Relaxed structures: P63/mmc NiSb(10-11) on I-42m Ag2ZnSnS4(110)

4 cells of NiSb(10-11) on 2 of Ag2ZnSnS4(110), with [1-210] along [1-10]; the film is strained by −0.8% and −1.6% in the plane and +1.2% along its normal. The learned potential PET-MAD placed the film on the substrate, for up to three pairs of terminations. DFT then relaxed up to 6 Å on each side of the interface, with the rest of the substrate held and the rest of the film rigid, and the same atoms of each slab alone.

The interface (24 Ag, 40 Ni, 48 S, 40 Sb, 12 Sn and 12 Zn atoms), relaxed in r2SCAN+rVV10:
176
Lattice="4.1291 6.5093 0 -10.2614 6.5093 0 0 0 50.4" pbc="T T F"
S -2.106 5.607 6.968
S -5.172 12.116 6.968
Ag -7.15 5.733 7.827
Ag 0.045 5.733 7.827
S -0.127 2.399 8.818
S -3.194 8.908 8.818
Sn -10.139 6.487 8.957
Sn -2.944 6.487 8.957
S -5.221 5.526 9.149
S 1.974 5.526 9.149
Zn 1.781 3.29 9.587
Zn -1.285 9.799 9.587
Ag -1.337 3.268 10.845
Ag -4.404 9.777 10.845
S -3.872 2.481 11.037
Ag -6.733 6.434 11.015
Ag 0.463 6.434 11.015
S -6.938 8.99 11.037
S -1.947 5.736 11.073
S -5.013 12.245 11.073
Zn 0 0 12.964
S -0.175 2.336 12.964
Sn -5.131 3.255 12.964
Sn 2.065 3.255 12.964
S -5.254 5.672 12.964
S 1.942 5.672 12.964
Zn -3.066 6.509 12.964
S -3.241 8.845 12.964
S -9.08 5.76 14.842
S -1.885 5.76 14.842
S -3.949 2.505 14.939
Ag -1.533 3.255 14.891
Ag -6.664 6.509 14.891
Ag 0.531 6.509 14.891
S -7.016 9.015 14.939
Ag -4.599 9.764 14.891
Sn 0 0 16.818
S -0.123 2.417 16.818
Zn -5.131 3.255 16.818
Zn 2.065 3.255 16.818
S -5.306 5.59 16.818
S 1.89 5.59 16.818
Sn -3.066 6.509 16.818
S -3.189 8.927 16.818
S -3.949 2.505 18.697
Ag -1.533 3.255 18.745
Ag -6.664 6.509 18.745
Ag 0.531 6.509 18.745
S -7.016 9.015 18.697
Ag -4.599 9.764 18.745
S -9.08 5.76 18.793
S -1.885 5.76 18.793
Zn 0 0 20.672
S -0.175 2.336 20.672
Sn -5.131 3.255 20.672
Sn 2.065 3.255 20.672
S -5.254 5.672 20.672
S 1.942 5.672 20.672
Zn -3.066 6.509 20.672
S -3.241 8.845 20.672
S -3.949 2.505 22.648
Ag -1.533 3.255 22.599
S -9.08 5.76 22.551
S -1.885 5.76 22.551
Ag -6.664 6.509 22.599
Ag 0.531 6.509 22.599
S -7.016 9.015 22.648
Ag -4.599 9.764 22.599
Sn 0 0 24.526
S -0.123 2.417 24.526
Zn -5.131 3.255 24.526
Zn 2.065 3.255 24.526
S -5.306 5.59 24.526
S 1.89 5.59 24.526
Sn -3.066 6.509 24.526
S -3.189 8.927 24.526
S -3.577 2.486 26.035
Ag -4.911 9.46 26.276
S -1.572 6.078 26.364
S -7.278 8.686 26.351
S -4.965 12.04 26.42
Ag -1.147 3.465 26.619
Ag -6.518 6.157 26.745
Ag 1.13 6.568 26.784
Zn -2.35 7.749 27.844
S -2.377 10.233 28.096
Zn -6.47 12.455 28.083
Sn -3.926 3.691 28.161
S -4.514 6.926 28.277
S -1.143 1.489 28.434
Sn -8.559 8.982 28.491
S 0.676 4.824 28.567
Ag -1.839 5.023 29.33
Ag -4.541 9.19 29.259
S -6.598 10.539 29.408
S -0.541 8.14 29.542
Ni 0.055 1.564 30.307
Ni -2.087 9.638 30.288
Ni -4.124 6.505 30.388
Ni 1.889 4.935 30.451
Sb -1.934 2.861 31.506
Sb -6.118 7.657 31.533
Sb -3.946 11.005 31.507
Sb 0.029 6.045 31.623
Ni -0.29 8.581 31.735
Ni -6.45 10.258 31.668
Ni -2.376 5.374 31.89
Ni -8.542 6.973 31.851
Sb 1.296 2.982 32.025
Sb -4.843 4.657 31.951
Sb 3.387 6.326 31.969
Sb -2.821 7.89 32.022
Ni 1.457 7.518 33.224
Ni -4.731 9.137 33.193
Ni -0.631 4.189 33.295
Ni -6.759 5.86 33.255
Sb -0.487 8.729 34.337
Sb -6.654 10.343 34.321
Sb -2.555 5.45 34.399
Sb -8.695 7.076 34.384
Ni 1.177 3.08 34.624
Ni -4.99 4.731 34.607
Ni 3.248 6.34 34.582
Ni -2.922 7.982 34.613
Sb -1.282 2.352 34.889
Sb 0.781 5.635 34.86
Sb -5.376 7.276 34.854
Sb -3.328 10.511 34.862
Ni -3.223 3.605 36.047
Ni -1.158 6.86 36.047
Ni -7.321 8.487 36.047
Ni -5.256 11.742 36.047
Sb 1.009 3.203 37.226
Sb -5.154 4.83 37.226
Sb 3.073 6.458 37.226
Sb -3.09 8.085 37.226
Ni -1.443 2.476 37.476
Ni 0.621 5.73 37.476
Ni -5.542 7.358 37.476
Ni -3.477 10.612 37.476
Sb -1.831 5.004 37.724
Sb -7.994 6.631 37.724
Sb 0.233 8.259 37.724
Sb -5.93 9.886 37.724
Ni 0.334 1.35 38.881
Ni 2.399 4.605 38.881
Ni -3.764 6.232 38.881
Ni -1.7 9.487 38.881
Sb -1.589 2.57 40.106
Sb 0.476 5.825 40.106
Sb -5.687 7.452 40.106
Sb -3.623 10.707 40.106
Ni -1.991 5.108 40.33
Ni -8.154 6.736 40.33
Ni 0.074 8.363 40.33
Ni -6.089 9.99 40.33
Sb 1.733 2.746 40.526
Sb -4.43 4.374 40.526
Sb 3.797 6.001 40.526
Sb -2.366 7.628 40.526
Ni -0.211 3.978 41.747
Ni -6.374 5.606 41.747
Ni 1.853 7.233 41.747
Ni -4.31 8.86 41.747
Ni 1.63 2.807 42.972
Ni -4.533 4.435 42.972
Sb -2.147 5.205 42.975
Ni 3.695 6.062 42.972
Sb -8.31 6.832 42.975
Ni -2.469 7.689 42.972
Sb -0.083 8.459 42.975
Sb -6.246 10.087 42.975
Sb -0.789 2.063 43.468
Sb 1.275 5.317 43.468
Sb -4.888 6.944 43.468
Sb -2.823 10.199 43.468

The strained slab of P63/mmc NiSb(10-11) alone (40 Ni and 40 Sb atoms), relaxed in r2SCAN+rVV10:
80
Lattice="4.1291 6.5093 0 -10.2614 6.5093 0 0 0 25.92" pbc="T T F"
Ni -0.134 1.653 6.537
Ni 1.93 4.907 6.537
Ni -4.232 6.535 6.537
Ni -2.168 9.788 6.537
Sb -2.087 2.892 7.291
Sb -0.023 6.146 7.292
Sb -6.186 7.774 7.292
Sb -4.121 11.028 7.291
Ni -2.395 5.369 7.801
Ni -8.558 6.996 7.801
Ni -0.331 8.624 7.801
Ni -6.494 10.251 7.801
Sb 1.329 3.006 7.889
Sb -4.835 4.634 7.888
Sb 3.393 6.261 7.889
Sb -2.769 7.888 7.89
Ni -0.603 4.233 9.085
Ni -6.766 5.86 9.085
Ni 1.461 7.487 9.085
Ni -4.702 9.115 9.085
Sb -2.513 5.444 10.305
Sb -8.676 7.071 10.305
Sb -0.448 8.699 10.305
Sb -6.611 10.326 10.305
Ni 1.191 3.095 10.496
Ni -4.972 4.722 10.495
Ni 3.255 6.35 10.495
Ni -2.908 7.977 10.496
Sb -1.275 2.376 10.719
Sb 0.79 5.631 10.719
Sb -5.373 7.258 10.719
Sb -3.308 10.513 10.719
Ni -3.199 3.597 11.937
Ni -1.134 6.851 11.937
Ni -7.297 8.479 11.937
Ni -5.232 11.733 11.937
Sb 1.033 3.195 13.117
Sb -5.13 4.822 13.117
Sb 3.097 6.45 13.117
Sb -3.066 8.077 13.117
Ni -1.419 2.467 13.366
Ni 0.645 5.722 13.366
Ni -5.518 7.349 13.366
Ni -3.453 10.604 13.366
Sb -1.807 4.996 13.615
Sb -7.97 6.623 13.615
Sb 0.257 8.25 13.615
Sb -5.906 9.878 13.615
Ni 0.358 1.342 14.771
Ni 2.423 4.596 14.771
Ni -3.74 6.224 14.771
Ni -1.676 9.478 14.771
Sb -1.565 2.562 15.997
Sb 0.5 5.817 15.997
Sb -5.663 7.444 15.997
Sb -3.599 10.699 15.997
Ni -1.967 5.1 16.22
Ni -8.13 6.728 16.22
Ni 0.098 8.355 16.22
Ni -6.065 9.982 16.22
Sb -4.406 4.365 16.416
Sb -2.342 7.62 16.416
Sb -8.505 9.247 16.416
Sb -6.44 12.502 16.416
Ni -0.187 3.97 17.637
Ni -6.35 5.597 17.637
Ni 1.877 7.225 17.637
Ni -4.286 8.852 17.637
Ni 1.654 2.799 18.862
Ni -4.509 4.426 18.862
Sb -2.124 5.197 18.865
Ni 3.718 6.054 18.862
Sb -8.287 6.824 18.865
Ni -2.445 7.681 18.862
Sb -0.059 8.451 18.865
Sb -6.222 10.078 18.865
Sb -0.766 2.054 19.358
Sb 1.299 5.309 19.358
Sb -4.864 6.936 19.358
Sb -2.799 10.191 19.358

The interface (24 Ag, 40 Ni, 48 S, 40 Sb, 12 Sn and 12 Zn atoms), relaxed in r2SCAN+rVV10:
176
Lattice="4.1291 6.5093 0 -10.2614 6.5093 0 0 0 51.2" pbc="T T F"
S -2.106 5.607 6.684
S -5.172 12.116 6.684
Ag -7.15 5.733 7.544
Ag 0.045 5.733 7.544
S -0.127 2.399 8.535
S -3.194 8.908 8.535
Sn -10.139 6.487 8.674
Sn -2.944 6.487 8.674
S -5.221 5.526 8.866
S 1.974 5.526 8.866
Zn 1.781 3.29 9.304
Zn -1.285 9.799 9.304
Ag -1.337 3.268 10.562
Ag -4.404 9.777 10.562
Ag -6.733 6.434 10.732
Ag 0.463 6.434 10.732
S -3.872 2.481 10.754
S -1.947 5.736 10.79
S -6.938 8.99 10.754
S -5.013 12.245 10.79
Zn 0 0 12.681
S -0.175 2.336 12.681
Sn -5.131 3.255 12.681
Sn 2.065 3.255 12.681
S -5.254 5.672 12.681
S 1.942 5.672 12.681
Zn -3.066 6.509 12.681
S -3.241 8.845 12.681
Ag -1.533 3.255 14.608
S -9.08 5.76 14.559
S -1.885 5.76 14.559
Ag -6.664 6.509 14.608
Ag 0.531 6.509 14.608
Ag -4.599 9.764 14.608
S -3.949 2.505 14.656
S -7.016 9.015 14.656
Sn 0 0 16.535
S -0.123 2.417 16.535
Zn -5.131 3.255 16.535
Zn 2.065 3.255 16.535
S -5.306 5.59 16.535
S 1.89 5.59 16.535
Sn -3.066 6.509 16.535
S -3.189 8.927 16.535
S -3.949 2.505 18.413
S -7.016 9.015 18.413
Ag -1.533 3.255 18.462
S -9.08 5.76 18.51
S -1.885 5.76 18.51
Ag -6.664 6.509 18.462
Ag 0.531 6.509 18.462
Ag -4.599 9.764 18.462
Zn 0 0 20.389
S -0.175 2.336 20.389
Sn -5.131 3.255 20.389
Sn 2.065 3.255 20.389
S -5.254 5.672 20.389
S 1.942 5.672 20.389
Zn -3.066 6.509 20.389
S -3.241 8.845 20.389
Ag -1.533 3.255 22.316
S -9.08 5.76 22.268
S -1.885 5.76 22.268
Ag -6.664 6.509 22.316
Ag 0.531 6.509 22.316
Ag -4.599 9.764 22.316
S -3.949 2.505 22.364
S -7.016 9.015 22.364
Sn 0 0 24.243
S -0.123 2.417 24.243
Zn -5.131 3.255 24.243
Zn 2.065 3.255 24.243
S -5.306 5.59 24.243
S 1.89 5.59 24.243
Sn -3.066 6.509 24.243
S -3.189 8.927 24.243
S -6.974 8.884 25.987
S 0.126 8.954 26.107
Ag -4.636 9.848 26.138
Ag -1.619 3.178 26.167
S -1.854 5.734 26.201
S -9.033 5.841 26.239
Ag 0.673 6.482 26.337
Ag -6.41 6.381 26.459
Zn -0.294 0.188 27.721
Zn -3.383 6.542 27.694
Sn -8.016 9.759 27.988
S -0.12 2.442 28.098
S -3.337 8.821 28.053
S 1.953 5.625 28.344
Sn -0.955 9.471 28.259
S -5.217 5.442 28.459
S -0.034 7.759 29.689
S -6.842 8.606 29.714
Ag -4.417 8.14 30.228
Ag -0.846 3.329 30.268
Sb -4.748 3.715 31.745
Sb -6.737 11.785 31.732
Sb -2.654 6.763 31.774
Sb -8.925 8.442 31.82
Ni -0.275 7.683 31.932
Ni -6.448 9.204 31.94
Ni -2.306 4.31 32.201
Sb 0.122 5.172 32.206
Ni -8.488 6.011 32.244
Sb -2.007 1.792 32.33
Sb -6.084 6.646 32.302
Sb -3.981 10.073 32.275
Ni 2.03 3.893 33.402
Ni -2.074 8.775 33.414
Ni -0.097 0.581 33.54
Ni -4.14 5.513 33.527
Sb -6.285 9.144 34.511
Sb -0.153 7.529 34.558
Sb -2.218 4.264 34.676
Sb -8.391 5.905 34.705
Ni 0.203 5.005 34.834
Ni -1.838 1.753 34.918
Ni -5.941 6.637 34.901
Ni -3.872 9.896 34.877
Sb 0.638 2.482 35.077
Sb -5.538 4.093 35.105
Sb 2.668 5.692 35.12
Sb -3.45 7.372 35.104
Ni -3.628 2.856 36.311
Ni -1.533 6.146 36.31
Ni -7.699 7.791 36.302
Ni -5.665 10.982 36.31
Sb -1.672 1.643 37.475
Sb 0.393 4.897 37.475
Sb -5.77 6.525 37.475
Sb -3.706 9.779 37.475
Ni 0.78 2.369 37.725
Ni -5.383 3.997 37.725
Ni 2.844 5.624 37.725
Ni -3.319 7.251 37.725
Sb -2.931 4.723 37.974
Sb -9.094 6.35 37.974
Sb -0.866 7.978 37.974
Sb -7.029 9.605 37.974
Ni -0.999 3.498 39.154
Ni -7.162 5.126 39.154
Ni 1.065 6.753 39.154
Ni -5.098 8.38 39.154
Sb 0.925 2.278 40.345
Sb -5.238 3.906 40.345
Sb 2.99 5.533 40.345
Sb -3.174 7.16 40.345
Ni -2.786 4.633 40.573
Ni -8.949 6.26 40.573
Ni -0.722 7.887 40.573
Ni -6.885 9.515 40.573
Sb -2.384 2.096 40.779
Sb -0.32 5.35 40.779
Sb -6.483 6.978 40.779
Sb -4.418 10.232 40.779
Ni -0.464 0.876 42
Ni 1.601 4.13 42
Ni -4.562 5.758 42
Ni -2.498 9.012 42
Sb -2.61 4.52 43.173
Sb -8.773 6.148 43.173
Sb -0.546 7.775 43.173
Sb -6.709 9.402 43.173
Ni -2.244 2.006 43.301
Ni -0.18 5.261 43.301
Ni -6.343 6.888 43.301
Ni -4.278 10.142 43.301
Sb 0.112 2.796 43.794
Sb -6.051 4.423 43.794
Sb 2.177 6.05 43.794
Sb -3.986 7.678 43.794
Ni -4.108 3.185 44.531
Ni -2.044 6.44 44.531
Ni -8.207 8.067 44.531
Ni -6.142 11.322 44.531

The strained slab of P63/mmc NiSb(10-11) alone (40 Ni and 40 Sb atoms), relaxed in r2SCAN+rVV10:
80
Lattice="4.1291 6.5093 0 -10.2614 6.5093 0 0 0 25.92" pbc="T T F"
Sb -4.655 3.546 6.585
Sb -2.591 6.801 6.585
Sb -8.754 8.428 6.585
Sb -6.689 11.683 6.585
Sb -1.937 1.822 7.033
Sb 0.128 5.077 7.033
Sb -6.035 6.704 7.033
Sb -3.971 9.958 7.033
Ni -2.254 4.305 7.08
Ni -8.417 5.933 7.08
Ni -0.19 7.56 7.08
Ni -6.353 9.187 7.08
Ni -0.034 0.615 8.256
Ni 2.031 3.869 8.255
Ni -4.132 5.497 8.256
Ni -2.068 8.751 8.255
Sb -2.209 4.277 9.519
Sb -8.372 5.904 9.519
Sb -0.144 7.531 9.519
Sb -6.307 9.159 9.519
Ni -1.831 1.755 9.682
Ni 0.234 5.009 9.682
Ni -5.929 6.637 9.682
Ni -3.865 9.891 9.682
Sb 0.639 2.47 9.902
Sb -5.524 4.097 9.902
Sb 2.704 5.725 9.902
Sb -3.459 7.352 9.902
Ni -3.609 2.883 11.162
Ni -1.545 6.138 11.162
Ni -7.708 7.765 11.162
Ni -5.643 11.019 11.162
Sb -1.668 1.652 12.306
Sb 0.396 4.907 12.306
Sb -5.767 6.534 12.306
Sb -3.702 9.789 12.306
Ni 0.783 2.379 12.556
Ni -5.38 4.006 12.556
Ni 2.847 5.633 12.556
Ni -3.316 7.261 12.556
Sb -2.928 4.732 12.804
Sb -9.091 6.36 12.804
Sb -0.863 7.987 12.804
Sb -7.026 9.614 12.804
Ni -0.996 3.508 13.985
Ni -7.159 5.135 13.985
Ni 1.068 6.762 13.985
Ni -5.095 8.39 13.985
Sb 0.928 2.288 15.176
Sb -5.235 3.915 15.176
Sb 2.993 5.542 15.176
Sb -3.17 7.17 15.176
Ni -2.783 4.642 15.404
Ni -8.946 6.269 15.404
Ni -0.719 7.897 15.404
Ni -6.882 9.524 15.404
Sb -2.381 2.105 15.61
Sb -0.317 5.36 15.61
Sb -6.48 6.987 15.61
Sb -4.415 10.242 15.61
Ni -0.461 0.885 16.83
Ni 1.604 4.14 16.83
Ni -4.559 5.767 16.83
Ni -2.494 9.022 16.83
Sb -2.607 4.53 18.004
Sb -8.77 6.157 18.004
Sb -0.543 7.784 18.004
Sb -6.706 9.412 18.004
Ni -2.241 2.015 18.132
Ni -0.177 5.27 18.132
Ni -6.34 6.897 18.132
Ni -4.275 10.152 18.132
Sb 0.115 2.805 18.625
Sb -6.048 4.432 18.625
Sb 2.18 6.06 18.625
Sb -3.983 7.687 18.625
Ni -4.105 3.195 19.362
Ni -2.041 6.449 19.362
Ni -8.204 8.077 19.362
Ni -6.139 11.331 19.362
